Relaxed point defects in Sr12Al14O33 (I-4)

Each is one defect in a periodic cell, named by the atoms that it adds and removes. Nearby atoms may have rearranged, and its site needn't be the most stable one. Unless it was free, the lattice is the bulk crystal's, which may come from another functional.

Co in place of one Al atom (Al13CoO33Sr12, charge +1, atomic moments summing to 2.9 μB), loosely relaxed in HSE06:
59
Lattice="6.1724 -6.1724 6.1325 6.1724 6.1724 6.1325 -6.1724 -6.1724 6.1325" pbc="T T T"
O 2.55 -0.466 3.354
Sr 0.015 -0.025 3.43
O -0.801 -2.472 3.533
Al 3.151 -1.533 4.616
Sr 3.058 1.72 4.591
Co 0.151 -2.953 4.887
O 2.014 -2.734 5.17
O -0.127 -1.277 5.625
O 3.668 -0.441 5.89
Al 6.171 -6.156 6.148
Sr 0.004 -6.1 6.321
O -0.55 -3.735 6.463
O 2.279 -5.334 6.945
O 2.626 1.848 7.084
O 4.877 -6.694 7.202
O -4.904 -5.606 7.226
Al 3.293 0.244 7.487
Sr 4.804 3.116 7.49
Sr 1.685 -2.995 7.612
Al -1.583 -3.052 7.701
Sr 7.49 -3.073 7.697
Al 3.286 -6.345 7.906
Al -3.293 -5.955 7.877
O 7.405 -0.501 8.137
O 4.902 0.624 8.123
O 2.632 -7.967 8.24
O -2.658 -4.337 8.262
O 2.306 -0.744 8.492
O -0.474 -2.487 8.938
Al 6.162 0.1 9.237
O 3.676 -5.723 9.523
O 6.954 -3.856 9.966
O -1.696 -8.703 10.178
O 1.829 -3.528 10.158
O 5.595 -1.237 10.258
O 6.748 1.312 10.351
Al -0.132 -9.455 10.531
Al 0.212 -2.888 10.516
Al 3.091 -4.605 10.745
Sr 3.076 -1.313 10.746
Sr 3.242 -7.901 10.828
Sr 9.228 1.341 10.759
Al 5.958 -2.839 10.937
O -0.524 -11.061 11.182
O 0.536 -1.295 11.232
O 4.345 -3.503 11.302
O -0.79 -3.941 11.441
O 0.893 -8.471 11.514
O 2.522 -5.68 12.014
Sr 0.013 -6.198 12.053
O 6.64 -2.489 12.54
O 3.881 -0.769 13.015
O 3.452 -7.981 13.35
Al 2.853 -6.336 13.635
Al 7.726 -3.056 13.802
Sr 4.44 -3.042 13.826
O 3.861 -5.326 14.6
Sr 6.148 -6.165 15.047
O 6.65 -3.662 15.041

Co in place of one Al atom (Al13CoO33Sr12, atomic moments summing to 3.8 μB), loosely relaxed in HSE06:
59
Lattice="6.1724 -6.1724 6.1325 6.1724 6.1724 6.1325 -6.1724 -6.1724 6.1325" pbc="T T T"
O 2.567 -0.488 3.37
Sr 0.004 -0.004 3.545
O -0.804 -2.398 3.593
Al 3.186 -1.542 4.639
Sr 3.035 1.719 4.617
Co 0.19 -2.796 4.986
O 2.077 -2.738 5.227
O -0.034 -0.976 5.814
O 3.713 -0.422 5.881
Al 6.163 -6.166 6.176
Sr 0.003 -6.066 6.266
O -0.535 -3.707 6.51
O -2.3 -6.918 6.885
O 2.266 -5.367 6.971
O 2.61 1.827 7.097
O 4.856 -6.708 7.216
O -4.905 -5.606 7.257
Al 3.329 0.235 7.484
Sr 4.857 3.125 7.539
Al -1.582 -3.058 7.74
Sr 1.719 -3.058 7.655
Sr 7.462 -3.109 7.652
Al 3.28 -6.371 7.926
Al -3.303 -5.953 7.902
O 7.351 -0.587 8.069
Sr -0.047 -0.064 8.08
O 4.918 0.641 8.125
O 2.624 -7.993 8.266
O -2.67 -4.332 8.292
O 2.337 -0.775 8.462
O -0.479 -2.434 8.96
Al 6.172 0.052 9.22
O 3.654 -5.706 9.529
O 6.945 -3.821 9.959
O -1.652 -8.682 10.163
O 1.807 -3.53 10.169
O 5.525 -1.261 10.229
O 6.851 1.185 10.328
Al -0.116 -9.518 10.5
Al 0.194 -2.851 10.54
Sr 3.265 -7.89 10.835
Al 3.069 -4.603 10.76
Sr 3.015 -1.286 10.75
Sr 9.264 1.313 10.77
Al 5.931 -2.829 10.938
O -0.547 -11.019 11.302
O 4.329 -3.514 11.326
O 0.937 -8.507 11.443
O -0.814 -3.945 11.423
O 0.576 -1.376 11.408
Sr 0.006 -6.223 12.001
O 2.48 -5.695 12.002
O 6.636 -2.478 12.535
O 3.459 -7.98 13.373
Al 2.796 -6.349 13.623
Al 7.715 -3.063 13.802
Sr 4.42 -3.006 13.841
O 3.803 -5.304 14.548
O 6.614 -3.729 14.989

Co in place of one Al atom (Al13CoO33Sr12, charge -1, atomic moments summing to 2.9 μB), relaxed in HSE06:
59
Lattice="6.1724 -6.1724 6.1325 6.1724 6.1724 6.1325 -6.1724 -6.1724 6.1325" pbc="T T T"
O 2.601 -0.489 3.405
O -0.695 -2.288 3.456
Sr 0.067 -0.017 3.802
Al 3.26 -1.551 4.647
Sr 3.093 1.725 4.598
Co 0.304 -3.256 4.708
O 2.184 -2.776 5.201
O 3.724 -0.417 5.908
O -0.415 -0.509 6.017
Al 6.132 -6.175 6.137
Sr -0.071 -6.078 6.314
O -0.648 -3.697 6.424
O 4.637 -6.642 6.922
O 2.126 -5.32 7.084
O 2.639 1.877 7.055
O -4.983 -5.669 7.291
Sr 1.593 -2.961 7.544
Al 3.318 0.28 7.489
Sr 4.846 3.199 7.5
Sr 7.46 -3.14 7.64
Al -1.616 -3.087 7.724
Al 3.224 -6.344 7.942
Al -3.363 -6.002 7.908
O 7.289 -0.61 8.003
O 4.887 0.686 8.181
O 2.613 -7.974 8.282
O -2.699 -4.384 8.253
O 2.313 -0.731 8.459
O -0.508 -2.516 8.965
Al 6.151 0.001 9.19
O 3.723 -5.693 9.513
O 7.011 -3.763 9.983
O 1.841 -3.535 10.138
O -1.492 -8.55 10.171
O 5.487 -1.278 10.213
O 6.934 1.038 10.33
Al -0.004 -9.481 10.47
Al 0.221 -2.902 10.525
Sr 3.007 -1.32 10.72
Al 3.105 -4.615 10.751
Al 5.942 -2.823 10.949
Sr 9.347 1.214 10.927
Sr 3.584 -7.868 10.974
O -0.453 -11.005 11.223
O 4.334 -3.492 11.322
O 1.088 -8.541 11.43
O -0.759 -4.007 11.416
O 0.555 -1.4 11.383
Sr 0.042 -6.29 11.93
O 2.488 -5.662 12.024
O 6.627 -2.424 12.541
O 3.803 -0.802 13.018
O 3.402 -7.992 13.5
Al 2.772 -6.339 13.647
Sr 4.411 -3.055 13.844
Al 7.728 -3.037 13.782
Sr 6.047 -6.2 14.388
O 3.688 -5.284 14.662
O 6.625 -3.728 14.946

Co in place of one Al atom (Al13CoO33Sr12, charge -2, atomic moments summing to 2.7 μB), relaxed in HSE06:
59
Lattice="6.1724 -6.1724 6.1325 6.1724 6.1724 6.1325 -6.1724 -6.1724 6.1325" pbc="T T T"
Al 0.008 0.005 0.057
O 2.521 -0.452 3.438
O -0.815 -2.157 3.74
Al 3.154 -1.557 4.649
Sr 2.885 1.761 4.697
Co 0.167 -3.35 4.797
O 2.017 -2.674 5.313
O 5.253 2.361 5.387
O 3.743 -0.415 5.857
Sr -0.022 -6.193 6.233
O -0.403 -3.769 6.655
O 2.276 -5.446 6.892
O -2.29 -6.987 6.993
O 4.86 -6.751 7.196
O 2.707 1.813 7.224
O -4.911 -5.669 7.315
Sr 7.493 -3.168 7.524
Al 3.376 0.182 7.49
Sr 1.725 -3.196 7.695
Sr 4.87 3.09 7.748
Al -1.554 -3.111 7.761
Al 3.287 -6.398 7.897
Al -3.296 -5.977 7.957
O 7.42 -0.698 8.045
O 4.995 0.501 8.111
O 2.629 -8.008 8.278
O -2.665 -4.346 8.34
O 2.332 -0.868 8.369
O -0.53 -2.361 8.979
Al 6.208 -0.172 9.226
O 3.599 -5.663 9.481
Sr 6.17 -6.085 9.704
O 6.974 -3.706 9.744
O -1.755 -8.763 10.11
O 1.631 -3.66 10.186
O 6.924 1.061 10.228
O 5.569 -1.382 10.311
Al -0.167 -9.474 10.507
Al 0.118 -2.799 10.562
Sr 3.085 -1.19 10.736
Sr 3.159 -7.988 10.755
Al 3.012 -4.595 10.751
Sr 9.295 1.351 10.782
Al 5.958 -3.238 11.099
O 4.135 -3.37 11.267
O 0.611 -1.31 11.349
O -0.539 -10.94 11.411
O 0.792 -8.351 11.404
Sr 0.023 -6.098 12.01
O 2.506 -5.7 12.024
O 6.139 -4.995 11.959
O 6.711 -2.433 12.56
O 3.599 -7.988 13.242
Al 2.853 -6.413 13.612
Sr 4.448 -3.127 13.749
Al 7.728 -3.105 13.82
Sr 6.194 -6.095 14.131
O 3.815 -5.385 14.602
O 6.609 -3.727 15.027

Co in place of one Al atom (Al13CoO33Sr12, charge +2, atomic moments summing to 3.7 μB), relaxed in HSE06:
59
Lattice="6.1724 -6.1724 6.1325 6.1724 6.1724 6.1325 -6.1724 -6.1724 6.1325" pbc="T T T"
O 2.524 -0.449 3.358
O -0.872 -2.472 3.655
Al 3.156 -1.511 4.601
Sr 3.044 1.747 4.601
Co 0.147 -3.049 4.886
O 1.995 -2.711 5.17
O 0.204 -1.424 5.688
O 3.675 -0.434 5.88
Al 6.17 -6.152 6.147
Sr 0.016 -6.15 6.358
O -0.541 -3.78 6.462
O -2.288 -6.94 6.905
O 2.298 -5.342 6.906
O 2.629 1.839 7.101
O 4.902 -6.705 7.231
O -4.909 -5.59 7.226
Al 3.303 0.235 7.485
Sr 4.803 3.119 7.514
Al -1.58 -3.062 7.694
Sr 7.484 -3.055 7.699
Sr 1.72 -3.025 7.65
Al 3.294 -6.344 7.887
Al -3.298 -5.943 7.88
O 4.913 0.633 8.122
O 2.625 -7.963 8.212
O 7.451 -0.477 8.187
O -2.671 -4.318 8.26
O 2.325 -0.761 8.491
O -0.467 -2.488 8.918
Al 6.158 0.106 9.237
Sr 6.181 -6.154 9.49
O 3.659 -5.729 9.515
O 6.935 -3.856 9.945
O -1.751 -8.742 10.156
O 1.813 -3.531 10.165
O 5.624 -1.203 10.292
O 6.7 1.396 10.341
Al -0.177 -9.455 10.539
Al 0.201 -2.873 10.513
Sr 3.035 -7.903 10.745
Al 3.082 -4.603 10.739
Sr 9.257 1.328 10.74
Sr 3.075 -1.306 10.759
Al 5.955 -2.836 10.928
O -0.554 -11.062 11.19
O 0.536 -1.277 11.219
O 4.341 -3.498 11.278
O 0.807 -8.447 11.539
O -0.813 -3.901 11.453
O 2.516 -5.684 12.005
Sr 0.005 -6.15 12.076
O 6.631 -2.516 12.538
O 3.515 -7.967 13.254
Al 2.882 -6.337 13.616
Sr 4.438 -3.064 13.803
Al 7.72 -3.068 13.798
O 3.898 -5.345 14.588
Sr 6.183 -6.157 15.069
O 6.663 -3.639 15.068
